Relaxed surfaces of NaSbNi2Si2Al2O12 (P-1)

Miller indices refer to the conventional cell with roughly a = 5.3 Å, b = 5.3 Å, c = 9.7 Å, alpha = 95.0°, beta = 95.0°, gamma = 120.2°. A slab's termination, or an adsorbate's site, needn't be the most stable one. Unless it was free, the lattice is the bulk crystal's, which may come from another functional.

A (001) slab (8 Al, 4 Na, 8 Ni, 48 O, 4 Sb and 8 Si atoms), relaxed in r2SCAN+U:
80
Lattice="5.3182 0 0 -0.0404 9.1612 0 0 0 34.0758" pbc="T T F"
Na 3.826 6.915 8.481
O 2.436 0.17 8.861
O 4.33 2.368 8.888
O 2.409 4.217 8.871
O 4.891 4.955 8.911
O 1.576 6.88 8.903
O 5.089 8.775 8.883
Al 3.949 0.788 9.367
Si 3.864 3.802 9.359
Al 1.185 5.272 9.396
Si 1.24 8.38 9.372
O 3.868 3.813 11.084
O 1.211 8.394 11.081
O 3.94 0.728 11.18
O 1.234 5.286 11.196
O 3.952 6.994 11.218
O 1.315 2.401 11.27
Ni 2.135 0.817 12.227
Ni 4.867 2.269 12.232
Sb 2.16 3.828 12.235
Ni 4.76 5.39 12.22
Ni 2.181 6.846 12.221
Sb 4.798 8.418 12.216
O 0.369 0.673 13.195
O 3.001 5.271 13.189
O 3.069 2.369 13.287
O 0.371 6.945 13.265
O 0.439 3.846 13.387
O 3.081 8.418 13.367
Al 3.09 2.337 15.089
Si 0.424 3.854 15.094
Al 0.402 6.915 15.073
Si 3.06 8.433 15.079
O 2.623 0.732 15.55
O 4.713 2.715 15.577
O 1.927 3.536 15.582
O 5.261 5.316 15.559
O 2.026 7.297 15.554
O 4.559 8.111 15.572
Na 0.348 0.779 17.038
Na 2.99 5.368 17.038
O 3.395 0.832 18.516
O 1.411 2.612 18.494
O 3.943 3.432 18.499
O 0.715 5.416 18.526
O 4.056 7.198 18.504
O 1.272 8.012 18.522
Si 2.914 2.293 18.982
Al 0.248 3.811 18.986
Si 0.238 6.876 18.996
Al 2.896 8.394 19.003
O 2.899 2.302 20.689
O 0.217 6.891 20.709
O 0.269 3.779 20.789
O 2.926 8.364 20.811
O 0.337 0.877 20.887
O 2.969 5.475 20.881
Sb 1.178 2.32 21.841
Ni 3.789 3.878 21.843
Ni 1.203 5.331 21.849
Ni 3.896 0.758 21.855
Sb 3.818 6.891 21.86
Ni 1.117 8.463 21.855
O 2.023 3.747 22.806
O 2.104 0.862 22.88
O 4.716 5.42 22.895
O 4.664 8.314 22.858
O 4.788 2.334 22.992
O 2.087 6.915 22.995
Al 2.152 0.875 24.68
Si 4.792 2.346 24.717
Al 4.707 5.359 24.709
Si 2.057 6.929 24.704
O 3.765 1.192 25.165
O 0.929 1.931 25.205
O 4.327 3.779 25.188
O 0.902 5.978 25.215
O 3.527 6.534 25.193
O 1.721 8.429 25.173
Na 4.79 8.394 25.595

A (01-1) slab (12 Al, 6 Na, 12 Ni, 72 O, 6 Sb and 12 Si atoms), relaxed in r2SCAN+U:
120
Lattice="10.2436 0 0 -1.876 10.4461 0 0 0 28.1189" pbc="T T F"
O 5.893 3.545 7.777
O 4.955 8.768 7.777
O 8.21 2.189 7.908
O 7.272 7.413 7.908
Ni 3.47 0.939 8.395
O 3.296 4.502 8.439
Ni 2.532 6.162 8.395
O 2.358 9.725 8.439
Si 7.35 3.375 8.499
Si 6.412 8.598 8.499
O 8.271 4.687 8.568
O 7.333 9.91 8.568
Al 8.439 0.926 9.027
Al 7.501 6.149 9.026
O 1.839 1.132 9.211
O 0.901 6.355 9.21
Sb 4.86 4.04 9.359
Sb 3.922 9.263 9.359
O 6.732 0.536 9.488
O 5.794 5.759 9.488
Na 0.049 4.22 9.719
Na -0.889 9.443 9.719
O 4.234 2.193 9.875
O 3.296 7.416 9.875
O 6.648 3.269 10.137
O 5.71 8.492 10.137
O 9.239 1.7 10.37
O 8.301 6.923 10.37
Al 2.545 1.892 10.581
Al 1.607 7.115 10.581
Ni 5.928 1.527 10.961
Ni 4.99 6.75 10.961
O 1.937 3.449 11.055
O 0.999 8.672 11.055
O 4.283 4.707 11.345
O 3.345 9.93 11.345
O 2.89 0.78 11.89
Si 9.341 1.159 11.862
Si 2.68 4.567 11.946
O 9.204 4.987 11.932
O 1.951 6.003 11.89
Si 8.403 6.382 11.862
Si 1.742 9.79 11.946
O 8.266 10.211 11.932
O 7.746 0.852 12.373
O 6.808 6.075 12.372
Ni 5.973 4.187 12.534
Ni 5.035 9.41 12.534
O 5.522 2.293 12.781
O 4.584 7.516 12.781
O -0.31 2.284 12.853
O -1.248 7.507 12.853
Al 9.317 3.863 13.242
Al 8.379 9.086 13.242
O 2.756 4.044 13.465
O 1.818 9.267 13.465
O 7.607 3.573 13.771
O 6.669 8.797 13.771
Na 1.771 1.708 14.029
Sb 6.892 1.708 14.029
Na 0.833 6.931 14.029
Sb 5.954 6.931 14.029
O 5.24 5.066 14.288
O 4.302 10.289 14.288
O -0.152 4.596 14.594
O -1.09 9.819 14.594
Al 3.53 4.776 14.816
Al 2.591 9.999 14.816
O 3.852 1.133 15.206
O 2.914 6.356 15.206
O 8.262 1.124 15.278
O 7.324 6.347 15.278
Ni 6.873 4.453 15.524
Ni 5.935 9.676 15.524
O 6.039 2.565 15.686
O 5.101 7.788 15.686
O 3.642 3.652 16.126
Si -0.077 4.073 16.113
O 2.704 8.875 16.126
Si -1.015 9.296 16.113
Si 4.444 2.258 16.197
O 0.652 2.637 16.169
Si 3.506 7.481 16.197
O -0.286 7.86 16.169
O 8.564 3.933 16.714
O 7.626 9.156 16.714
O 0.667 5.191 17.003
O -0.271 10.414 17.003
Ni 7.857 1.89 17.097
Ni 6.919 7.113 17.097
Al 0.997 1.524 17.477
Al 0.059 6.748 17.477
O 4.546 1.717 17.689
O 3.608 6.94 17.689
O 7.137 0.147 17.921
O 6.199 5.37 17.921
O 9.551 1.224 18.184
O 8.613 6.447 18.183
Na 2.555 4.42 18.339
Na 1.617 9.643 18.339
O 7.053 2.881 18.57
O 6.115 8.104 18.57
Sb 7.987 4.6 18.699
Sb 7.049 9.823 18.699
O 1.702 2.285 18.848
O 0.764 7.508 18.848
Al 5.346 2.491 19.032
Al 4.408 7.714 19.032
O 4.575 3.953 19.491
O 3.637 9.176 19.491
Si 6.435 0.042 19.56
O -0.692 4.137 19.62
Si 5.497 5.265 19.56
O -1.63 9.36 19.62
Ni 0.071 2.478 19.663
Ni -0.867 7.701 19.663
O 5.575 1.227 20.151
O 4.637 6.45 20.151
O 6.954 5.095 20.282
O 6.016 10.318 20.282

A (1-11) slab (12 Al, 6 Na, 12 Ni, 72 O, 6 Sb and 12 Si atoms), relaxed in r2SCAN+U:
120
Lattice="10.5727 0 0 -4.4213 10.6361 0 0 0 27.3341" pbc="T T F"
O -1.917 6.585 6.968
O 5.281 5.475 7.484
Sb 7.092 5.884 7.703
O -0.683 10.388 7.877
Al 0.763 9.502 8.008
O 4.749 10.157 8.027
O 2.123 10.475 8.161
O 0.765 7.854 8.293
O 7.551 4.017 8.371
O 6.276 7.731 8.415
Na 4.196 2.366 8.712
Ni 4.407 6.742 8.715
Ni -0.897 6.984 8.683
O -3.222 10.581 8.69
O 2.128 3.339 8.8
Al 6.078 9.445 8.826
Si 3.478 10.257 8.983
Si -1.711 10.316 9.115
O 2.732 5.983 9.282
Na 0.388 2.175 9.502
O 8.039 6.068 9.53
O -1.687 8.73 9.743
O 3.445 8.681 9.69
Si 2.599 4.427 9.837
Si 7.999 4.403 9.905
O 8.152 0.708 10.131
Ni 1.73 7.503 10.087
O 3.216 0.709 10.231
Ni 7.06 7.538 10.328
O -1.101 3.993 10.392
O 4.105 4.006 10.374
O 5.24 6.616 10.623
O -0.107 6.652 10.625
O 5.93 9.184 10.742
O 6.877 4.251 11.031
O 1.628 4.476 11.182
O 0.819 9.127 11.151
Al 5.269 4.889 11.254
Al 0 4.995 11.343
Sb 4.338 8.22 11.474
Sb -0.832 8.266 11.566
Al 7.922 0.876 11.832
Al 2.74 0.929 11.878
O 1.092 1.463 11.974
O 2.717 7.358 11.97
O -2.525 7.464 12.029
O 6.34 1.408 12.186
O 3.641 9.821 12.487
O -1.653 9.873 12.533
O 9.125 1.81 12.677
O 3.803 1.863 12.862
O 4.845 5.186 12.906
Ni 1.797 8.884 12.916
Ni -3.466 8.951 12.912
O -0.459 5.25 13.008
Si 0.047 1.536 13.194
O 5.358 7.859 13.213
Si 5.294 1.545 13.367
Na 2.66 4.1 13.373
O -0.012 7.867 13.433
O -4.362 10.602 13.901
Na 7.959 3.733 13.961
Si 5.326 6.288 13.967
Si 0 6.297 14.14
O 0.84 10.61 14.121
O 0.505 2.583 14.326
O 5.774 2.647 14.429
Ni -0.909 9.518 14.422
Ni 4.4 9.585 14.418
O 6.816 5.97 14.472
O 1.494 6.023 14.657
O -2.722 8.597 14.801
O 2.557 8.648 14.847
O 4.28 6.425 15.148
O 2.571 0.369 15.305
O 7.902 0.475 15.364
O -1.045 6.37 15.36
Al -2.694 6.904 15.456
Al 2.697 6.957 15.502
Sb -3.543 10.203 15.768
Sb 1.86 10.249 15.86
Al 0.046 2.838 15.991
Al 5.35 2.944 16.08
O 8.992 3.357 16.152
O 5.379 9.342 16.183
O 3.742 3.582 16.304
O 0.267 9.285 16.592
O 0.153 1.181 16.709
O 5.379 1.217 16.711
O 1.147 3.84 16.942
Ni 3.559 0.295 17.006
O 6.514 3.827 16.961
O 7.403 7.124 17.104
Ni 8.889 0.33 17.247
O 2.467 7.125 17.203
Si 2.62 3.43 17.429
Si 8.02 3.406 17.497
O -2.688 9.74 17.591
O 2.753 9.788 17.644
O 2.58 1.765 17.804
Na -0.342 5.658 17.832
O 7.887 1.85 18.052
Si -2.663 8.153 18.219
Si 2.72 8.212 18.351
O 8.491 4.494 18.534
Al 0.12 9.025 18.508
Ni 6.212 1.091 18.62
Na 6.423 5.467 18.622
O -1.153 7.889 18.644
Ni 0.943 0.849 18.651
O 4.343 0.102 18.919
O 3.068 3.816 18.963
O 5.433 10.615 19.041
O 4.074 7.994 19.173
O 1.449 8.312 19.307
Al 5.435 8.967 19.326
O 6.881 8.081 19.457
Sb 3.527 1.949 19.631
O 5.338 2.358 19.85
O 1.964 1.248 20.366

A (-111) slab (12 Al, 6 Na, 12 Ni, 72 O, 6 Sb and 12 Si atoms), relaxed in r2SCAN+U with the first 42 atoms held:
120
Lattice="10.5727 0 0 0.8418 10.7123 0 0 0 27.245" pbc="T T F"
Na 0.853 8.692 11.552
Na 6.14 8.692 11.552
O 2.575 2.047 11.797
O 7.861 2.047 11.797
Al 3.564 6.232 12.126
Al 8.85 6.232 12.126
O 2.972 10.004 12.203
O 8.259 10.004 12.203
Ni 4.388 2.976 12.291
Ni 9.674 2.976 12.291
O 1.944 6.486 12.692
O 7.231 6.486 12.692
O 0.917 4.018 12.78
O 6.203 4.018 12.78
O 5.387 1.467 13.182
O 10.673 1.467 13.182
O 4.703 6.136 13.433
O 9.99 6.136 13.433
Si 0.918 5.562 13.514
Si 6.204 5.562 13.514
Sb 1.76 2.326 13.623
Sb 7.046 2.326 13.623
Si 3.444 9.801 13.731
Si 8.73 9.801 13.731
O 4.945 9.228 13.812
O 10.231 9.228 13.812
O 3.419 3.184 14.063
O 8.706 3.184 14.063
O 2.603 0.633 14.465
O 7.89 0.633 14.465
O 2.417 8.877 14.553
O 7.704 8.877 14.553
Ni 4.418 1.675 14.954
Ni 9.705 1.675 14.954
O 1.389 5.36 15.042
O 6.676 5.36 15.042
Al 0.798 9.131 15.119
Al 6.084 9.131 15.119
O 0.945 2.604 15.448
O 6.232 2.604 15.448
Na 3.508 6.672 15.693
Na 8.795 6.672 15.693
O 5.197 4.384 7.661
O 10.443 4.355 7.669
Na 8.039 1.531 7.767
O 5.093 0.371 8.139
O 10.148 0.46 8.2
Ni 1.526 5.064 8.283
Ni 6.811 5.117 8.302
O 4.191 8.619 8.557
O 9.466 8.662 8.574
O 3.118 6.175 8.753
O 8.417 6.19 8.768
Al 5.63 9.472 8.815
Al 10.917 9.495 8.867
O 2.608 3.567 9.002
O 7.912 3.553 8.954
Sb 4.262 4.498 9.317
Sb 9.556 4.527 9.339
O 1.667 8.431 9.326
O 6.957 8.428 9.343
Si 3.157 7.709 9.398
Si 8.449 7.727 9.415
Si 0.113 1.077 9.628
Si 5.415 1.054 9.584
O 6.984 0.688 9.735
O 1.62 0.598 9.755
O 5.146 2.577 10.137
O 5.91 5.245 10.068
O 0.626 5.27 10.067
O 10.404 2.593 10.179
O 5.25 10.686 10.45
O 10.543 10.674 10.512
Ni 1.715 3.732 10.792
Ni 6.979 3.707 10.778
O 3.744 7.497 10.907
O 9.046 7.505 10.916
Al 2.738 0.423 11.032
Al 8.042 0.424 11.062
O 3.544 4.618 11.283
O 8.809 4.623 11.266
O 5.262 0.033 15.962
O 10.57 0.028 15.979
Al 0.765 4.227 16.183
Al 6.068 4.228 16.213
O 5.904 7.866 16.339
O 11.174 7.859 16.329
Ni 1.827 0.944 16.467
Ni 7.091 0.919 16.453
O 9.678 4.689 16.733
O 4.398 4.678 16.795
O 3.66 2.075 17.108
O 8.975 2.059 17.066
O 3.738 10.119 17.177
O 9.022 10.094 17.178
O 1.822 3.963 17.51
O 7.186 4.053 17.49
Si 8.693 3.574 17.617
Si 3.391 3.598 17.661
Si 1.199 7.637 17.83
Si 6.491 7.654 17.847
Sb 9.823 0.124 17.906
Sb 4.544 0.154 17.928
O 2.691 6.936 17.902
O 7.981 6.933 17.919
O 6.199 1.085 18.243
O 0.894 1.098 18.291
Al 4.018 5.891 18.43
Al 9.304 5.868 18.378
O 1.231 9.174 18.477
O 6.53 9.189 18.492
O 5.457 6.744 18.688
O 10.754 6.702 18.671
Ni 2.837 10.247 18.943
O 9.231 4.192 19.045
Ni 8.122 10.299 18.962
O 3.714 4.28 19.106
Na 0.767 3.12 19.478
O 3.609 0.268 19.584
O 8.936 0.297 19.576

A (101) slab (8 Al, 4 Na, 8 Ni, 48 O, 4 Sb and 8 Si atoms), relaxed in r2SCAN+U:
80
Lattice="5.3182 0 0 -1.7093 11.3909 0 0 0 32.5105" pbc="T T F"
O -0.071 9.341 7.4
Ni 0.653 7.75 7.92
O 2.335 7.303 8.368
Si -0.541 9.783 8.863
O 3.331 10.426 8.974
O 3.978 5.396 9.588
O -0.492 8.213 9.654
O 0.517 10.67 9.718
Sb 3.149 7.057 10.037
Al 2.15 10.355 10.205
Na 1.088 1.204 10.779
O 2.311 8.708 10.996
O 1.599 6.153 11.056
O 0.466 3.812 11.214
Al 4.37 4.844 11.182
O 4.327 0.197 11.352
Ni 0.505 7.826 11.558
O 4.141 6.725 11.819
Si 1.593 4.718 11.935
O 3.065 4.081 12.043
O -0.381 9.413 12.524
Si 3.843 0.495 12.846
Ni 3.216 8.475 12.85
O 2.335 1.065 12.868
O 0.971 5.009 13.402
O 4.875 1.485 13.587
O 1.434 7.756 13.572
O 2.155 10.4 13.677
Al 1.177 1.23 14.151
Sb 0.469 9.387 14.253
Na 3.839 3.595 14.421
Al 1.441 6.225 14.521
O -1.244 8.391 14.855
O -0.475 11.035 14.994
O 3.066 5.935 15.072
O 1.671 2.467 15.254
Ni 3.055 10.213 15.63
O 0.28 6.407 15.803
Si 4.085 6.958 15.781
O 1.287 9.323 15.999
O 3.951 0.469 16.512
Si 1.152 2.833 16.729
O -0.361 3.385 16.708
Ni 0.473 10.969 16.88
O 3.567 7.324 17.257
O 2.171 3.856 17.439
O -1.315 10.148 17.517
O 1.163 1.401 17.656
Al 3.797 3.567 17.99
Na 1.398 6.196 18.09
Sb 4.769 0.404 18.257
Al -1.258 8.561 18.359
O 1.373 10.782 18.833
O 3.803 2.036 18.939
O 0.362 8.306 18.923
O 4.266 4.782 19.109
O 2.903 8.727 19.643
Ni 2.021 1.316 19.661
Si 1.394 9.296 19.665
O 0.3 0.379 19.986
O 2.172 5.71 20.467
Si 3.644 5.073 20.576
O 1.096 3.067 20.691
Ni 4.732 1.965 20.953
O 0.91 9.594 21.158
Al 0.867 4.947 21.328
O -0.547 5.98 21.296
O 2.927 1.084 21.514
O 3.639 3.639 21.455
Na -1.168 8.588 21.732
Al 1.378 10.827 22.305
Sb 2.089 2.734 22.474
O 3.012 10.512 22.792
O 0.411 1.579 22.857
O 1.259 4.396 22.922
O 0.197 10.756 23.537
Si 0.46 0.009 23.648
O 2.902 2.488 24.143
Ni 4.585 2.041 24.59
O -0.01 0.451 25.111

A (1-20) slab (16 Al, 8 Na, 16 Ni, 96 O, 8 Sb and 16 Si atoms), relaxed in r2SCAN+U with the first 54 atoms held:
160
Lattice="9.1612 0 0 -3.0048 19.3546 0 0 0 25.4019" pbc="T T F"
O 0.348 1.235 11.151
O -1.154 10.912 11.151
O 4.111 1.215 11.272
Ni 0.801 4.574 11.337
O 2.608 10.892 11.272
Ni -0.702 14.251 11.337
Sb 3.818 4.57 11.378
Ni 6.834 4.567 11.419
Sb 2.315 14.248 11.378
Ni 5.332 14.244 11.419
O 3.525 7.926 11.484
O 2.022 17.603 11.484
O 7.287 7.906 11.606
O 5.785 17.583 11.606
O 0.723 7.839 12.164
O -0.78 17.516 12.164
O 5.242 5.444 12.323
O 3.74 15.122 12.323
O 2.35 5.525 12.382
O -0.75 5.621 12.429
O 0.848 15.202 12.382
O -2.252 15.299 12.429
Si -0.74 7.324 12.587
Al 2.322 7.318 12.585
Si -2.242 17.001 12.587
Al 0.82 16.995 12.585
Na 5.351 9.275 12.701
Na 3.849 18.952 12.701
Si 3.783 1.548 12.815
Al 0.721 1.554 12.816
Al -0.781 11.232 12.816
Si 2.28 11.226 12.815
O 0.693 3.348 13.02
O 3.793 3.251 12.973
O 2.29 12.928 12.973
O -0.809 13.025 13.02
O 6.962 3.428 13.079
O 5.46 13.105 13.079
O 2.32 1.033 13.238
O 0.818 10.711 13.238
O 4.917 0.967 13.796
O 3.414 10.644 13.796
O 8.68 0.947 13.918
O 7.177 10.624 13.918
Ni 5.37 4.305 13.983
Sb 8.387 4.302 14.024
Ni 3.867 13.983 13.983
Sb 6.884 13.979 14.024
Ni 2.242 4.299 14.065
O -1.068 7.657 14.129
Ni 0.74 13.976 14.065
O -2.57 17.335 14.129
O 2.695 7.637 14.251
O 1.193 17.315 14.251
O 0.652 4.659 7.635
O 5.571 14.398 7.64
O 7.081 4.693 7.651
O 0.596 11.928 7.707
O -0.861 14.292 7.679
O 2.117 2.254 7.786
O 2.289 14.003 7.818
Na 2.348 19.264 7.76
Al 0.576 2.945 7.894
O 3.786 4.337 7.859
Al -0.958 12.564 7.855
Si 1.847 12.584 8.456
O 8.679 1.823 8.602
Si 3.338 2.955 8.557
Ni 2.317 5.702 8.642
O 7.164 11.488 8.628
O 4.521 1.841 8.684
Ni 5.473 4.942 8.732
Sb -0.781 5.627 8.683
O -1.045 7.575 8.678
O 2.99 11.507 8.674
Ni 3.964 14.595 8.724
Ni 0.777 15.055 8.738
Sb -2.293 15.289 8.704
O -2.56 17.245 8.68
O 1.208 17.655 8.846
O 2.645 7.709 8.856
O 5.267 8.181 9.53
O 3.765 17.868 9.483
Na 0.813 8.691 9.774
O 6.815 5.829 9.941
O 0.739 5.879 9.89
O 3.937 5.888 9.906
Si 3.829 7.595 9.924
Al 6.835 7.622 9.942
O 5.287 15.506 9.944
O -0.762 15.587 9.895
O 2.384 15.598 9.878
Si 2.312 17.291 9.928
Al 5.33 17.295 9.947
Na -0.718 18.366 9.872
O 1.098 13.297 10.036
O 2.658 3.506 10.121
Al 5.323 1.883 10.249
Si 8.392 1.967 10.209
Al 3.813 11.515 10.196
Si 6.879 11.648 10.224
O 5.33 3.65 10.415
O 8.452 3.613 10.431
O 3.803 13.319 10.406
O 6.946 13.311 10.428
O 6.93 1.33 10.5
O 5.424 11.048 10.572
O 3.776 17.179 14.83
O 5.274 7.542 14.902
O 6.874 5.223 14.987
O 3.752 5.259 14.971
O 2.253 14.916 14.974
O 5.397 14.908 14.996
Si 3.812 6.905 15.193
Al 6.881 6.989 15.153
Si 2.32 16.579 15.178
Al 5.386 16.712 15.206
O 0.385 5.366 15.281
O -1.059 14.93 15.366
Al 5.369 1.25 15.46
Si 8.375 1.277 15.477
O 2.304 2.994 15.512
O 5.389 3.043 15.46
O 8.267 2.984 15.496
Na 0.756 9.861 15.53
Al 3.869 10.932 15.455
Si 6.888 10.935 15.474
O 0.8 12.64 15.507
O 6.816 12.629 15.524
O 3.913 12.721 15.458
Na 2.23 0.181 15.628
O 6.937 0.691 15.872
O 5.435 10.359 15.919
O 0.398 1.163 16.546
O -1.17 10.572 16.555
O 4.088 1.298 16.724
Sb 3.824 3.245 16.719
Ni 6.731 3.93 16.67
O 7.683 7.032 16.718
O 2.598 10.982 16.722
Sb 2.331 12.938 16.698
Ni -0.739 13.172 16.664
Ni 5.236 13.632 16.678
O 6.209 16.72 16.728
Ni 0.726 3.17 16.76
Si -0.295 5.917 16.845
O 3.526 7.049 16.8
O 2.035 16.739 16.774
Si -1.809 15.643 16.946
O 8.418 4.536 17.543
Al 2.467 5.927 17.508
Al 0.996 15.663 17.547
O 0.926 6.618 17.616
Na 6.852 8.962 17.642
O 6.91 14.224 17.584
O 0.9 13.935 17.723
O -0.558 16.299 17.695
O 2.391 4.214 17.767
O 5.123 4.179 17.751
O 3.628 13.829 17.762

A (-121) slab (12 Al, 6 Na, 12 Ni, 72 O, 6 Sb and 12 Si atoms), relaxed in r2SCAN+U with the first 64 atoms held:
120
Lattice="9.1612 0 0 3.0899 10.2915 0 0 0 31.0101" pbc="T T F"
Ni 5.393 4.69 11.735
Ni 2.266 4.662 11.812
Sb 8.41 4.676 11.774
Na 5.374 9.822 11.774
Al 5.313 1.392 12.388
Si 8.375 1.386 12.385
O 6.913 0.78 12.661
O 8.117 7.892 12.738
O 9.835 5.278 12.911
O 2.719 7.841 12.851
O 8.385 2.991 12.975
O 5.285 3.073 13.046
O 6.942 5.34 12.989
O 2.393 3.135 13.124
O 3.843 5.422 13.059
O 0.348 0.572 13.184
O 4.111 0.521 13.296
O 5.315 7.633 13.374
Si 3.853 7.026 13.65
Al 6.914 7.021 13.647
Ni 9.962 3.751 14.222
Sb 3.818 3.737 14.261
Ni 6.834 3.723 14.3
Na 9.943 8.882 14.261
Si 3.783 0.447 14.873
Al 0.721 0.452 14.876
O 5.41 10.132 15.149
O 3.525 6.952 15.226
O 7.287 6.902 15.338
O 5.242 4.339 15.399
O 0.693 2.133 15.534
O 3.793 2.052 15.463
O 2.35 4.401 15.477
O 8.412 4.482 15.547
O 6.962 2.196 15.611
O 8.007 9.924 15.672
O 11.77 9.873 15.784
O 9.884 6.693 15.861
Al 2.322 6.082 16.134
Si 8.422 6.087 16.137
Ni 5.37 2.811 16.71
Sb 8.387 2.797 16.749
Na 5.351 7.943 16.749
Ni 2.242 2.783 16.788
Al 8.38 9.805 17.363
Si 11.441 9.799 17.36
O 9.979 9.193 17.637
O 8.094 6.013 17.714
O 2.695 5.962 17.826
O 9.811 3.399 17.886
O 8.362 1.112 17.951
O 5.262 1.194 18.021
O 3.819 3.543 18.035
O 6.919 3.462 17.964
O 2.37 1.256 18.099
O 3.414 8.985 18.159
O 5.292 5.754 18.349
O 7.177 8.934 18.272
Si 3.829 5.148 18.625
Al 6.891 5.142 18.622
Ni 0.777 1.872 19.198
Sb 3.794 1.858 19.236
Na 9.92 7.004 19.236
Ni 6.811 1.844 19.275
O 6.628 3.475 7.682
Al 5.085 4.093 7.954
O 2.536 5.725 8.226
O 5.231 5.816 8.176
O 8.345 5.409 8.338
O 4.102 2.777 8.39
O 8.998 2.767 8.477
Si 7.868 3.885 8.609
Ni 10.075 5.67 9.307
Ni 6.887 6.477 9.429
Na 8.836 10.214 9.351
Sb 3.808 6.443 9.454
Al 9.862 2.338 9.907
O 3.487 8.317 9.899
Si 3.752 2.506 9.958
O 2.32 1.775 10.056
O 7.336 8.464 10.09
O 7.2 4.02 10.308
O 3.845 4.014 10.628
O 9.906 4.009 10.613
O 4.85 1.534 10.697
O 2.225 6.279 10.714
O 5.322 6.346 10.681
O 8.517 6.345 10.704
O 8.763 1.386 10.844
O 9.854 8.675 10.888
Si 8.421 7.96 11.158
Al 11.435 8.007 11.175
Al 3.86 8.819 19.835
Si 6.873 8.865 19.852
O 5.44 8.151 20.122
O 3.442 5.148 20.166
O 3.687 0.189 20.306
O 6.882 0.188 20.329
O 0.818 0.255 20.296
O 7.354 5 20.313
O 2.298 2.526 20.398
O 8.359 2.52 20.382
O 5.004 2.514 20.702
O 7.958 8.362 20.92
O 9.884 4.759 20.954
Si 8.452 4.028 21.052
Al 2.343 4.196 21.103
O 2.646 8.508 21.111
Ni 5.317 0.057 21.581
Sb 8.397 0.091 21.556
Ni 2.13 0.865 21.703
Na 6.459 6.611 21.659
Si 4.336 2.649 22.401
O 3.207 3.768 22.533
O 8.102 3.757 22.62
O 3.859 1.125 22.672
O 6.973 0.718 22.834
O 0.508 0.809 22.785
Al 7.12 2.441 23.056
O 5.576 3.059 23.328

A (011) slab (12 Al, 6 Na, 12 Ni, 72 O, 6 Sb and 12 Si atoms), relaxed in r2SCAN+U:
120
Lattice="10.6132 0 0 -3.4324 11.4453 0 0 0 26.0275" pbc="T T F"
O 1.329 7.115 7.459
O 6.635 7.115 7.459
O 2.486 3.904 7.669
O 7.792 3.904 7.669
Al -1.305 4.535 7.963
Al 4.002 4.535 7.963
Ni -0.294 7.91 8.051
Ni 5.013 7.91 8.051
O -0.026 3.502 8.213
O 5.281 3.502 8.213
O -1.301 6.188 8.424
O 4.006 6.188 8.424
O -1.971 8.766 8.637
O 3.336 8.766 8.637
O -2.684 11.418 8.631
O 2.622 11.418 8.631
Si 1.423 3.76 8.874
Si 6.729 3.76 8.874
Sb 2.284 7.131 9.102
Sb 7.591 7.131 9.102
Na 4.134 0.95 9.236
Na 9.44 0.95 9.236
Si -2.094 10.276 9.503
Si 3.213 10.276 9.503
O 1.397 5.232 9.715
O 6.704 5.232 9.715
O 1.867 2.617 9.885
O 7.174 2.617 9.885
O 0.569 7.879 9.856
O 5.876 7.879 9.856
O -0.539 10.459 10.007
O 4.768 10.459 10.007
Ni -0.401 6.176 10.489
Ni 4.905 6.176 10.489
O 3.098 6.952 10.839
O 8.405 6.952 10.839
Al 0.581 9.422 10.825
Al 5.888 9.422 10.825
O 2.255 9.885 10.791
O 7.562 9.885 10.791
O -1.179 4.47 11.237
O 4.127 4.47 11.237
Al 1.334 2.099 11.443
Al 6.641 2.099 11.443
O -0.298 1.506 11.489
O 5.008 1.506 11.489
Ni 2.314 5.312 11.666
Ni 7.621 5.312 11.666
O 2.473 1.056 12.219
O 7.78 1.056 12.219
O 1.313 3.624 12.436
O 6.62 3.624 12.436
O 0.484 6.247 12.395
O 5.791 6.247 12.395
O 0.021 8.902 12.387
O 5.328 8.902 12.387
Si 3.985 1.27 12.708
Si 9.292 1.27 12.707
Sb -0.405 4.482 13.014
Sb 4.901 4.482 13.014
Na -2.122 10.204 13.014
Na 3.185 10.204 13.014
Si 0.51 7.693 13.32
Si 5.817 7.693 13.32
O 4.475 0.061 13.641
O 9.781 0.061 13.641
O 4.011 2.717 13.632
O 9.318 2.717 13.632
O 3.183 5.339 13.591
O 8.489 5.339 13.591
O 2.023 7.907 13.808
O 7.329 7.907 13.808
Ni 2.181 3.652 14.361
Ni 7.488 3.652 14.361
O -0.513 7.457 14.539
O 4.794 7.457 14.539
Al 3.161 6.864 14.584
Al 8.468 6.864 14.584
O 0.369 4.493 14.791
O 5.675 4.493 14.791
O 1.397 2.011 15.188
O 6.704 2.011 15.188
O -1.192 10.523 15.236
O 4.115 10.523 15.236
Al 0.482 10.987 15.202
Al 5.789 10.987 15.202
Ni -0.41 2.788 15.539
Ni 4.897 2.788 15.539
O 1.602 9.95 16.02
O 6.909 9.95 16.02
O 2.628 6.346 16.143
O 7.935 6.346 16.143
O 3.927 1.084 16.172
O 9.233 1.084 16.172
O 3.099 3.731 16.312
O 8.406 3.731 16.312
Si -2.15 10.132 16.524
Si 3.157 10.132 16.524
Na 0.362 8.013 16.791
Na 5.669 8.014 16.791
Sb 2.212 1.832 16.926
Sb 7.518 1.832 16.926
Si 3.073 5.204 17.153
Si 8.38 5.203 17.153
O 1.16 0.198 17.39
O 6.467 0.198 17.39
O -1.559 8.99 17.397
O 3.748 8.99 17.397
O 0.49 2.775 17.603
O 5.797 2.775 17.603
O -0.785 5.461 17.815
O 4.521 5.461 17.815
Ni 4.79 1.053 17.976
Ni 10.096 1.053 17.976
Al 0.494 4.428 18.065
Al 5.801 4.428 18.065
O 2.01 5.059 18.359
O 7.317 5.059 18.359
O 3.167 1.848 18.568
O 8.474 1.848 18.568
